Relaxed crystal structures

GaCrO3 (R3c), relaxed in PBE:
{"group": "R3c", "cell": {"a": 5.049, "c": 13.594}, "sites": [["Cr", "6a", 0, 0, 0.349], ["Ga", "6a", 0, 0, 0.1427], ["O", "18b", 0.3041, 1.0027, 0.2516]]}

CrRhO3 (R3c), relaxed in PBE:
{"group": "R3c", "cell": {"a": 5.068, "c": 13.942}, "sites": [["Cr", "6a", 0, 0, 0.348], ["Rh", "6a", 0, 0, 0.1527], ["O", "18b", 0.3132, 0.0164, 0.2503]]}

CrO(OH) (P213), relaxed in PBE:
{"group": "P2_13", "cell": {"a": 4.956}, "sites": [["Cr", "4a", 0.0069, 0.0069, 0.0069], ["O", "4a", 0.3573, 0.3573, 0.3573], ["O", "4a", 0.6425, 0.6425, 0.6425], ["H", "4a", 0.4812, 0.4812, 0.4812]]}

ScCrO3 (R3c), relaxed in PBE:
{"group": "R3c", "cell": {"a": 5.177, "c": 13.816}, "sites": [["Cr", "6a", 0, 0, 0.345], ["Sc", "6a", 0, 0, 0.1386], ["O", "18b", 0.3142, 0.029, 0.2508]]}
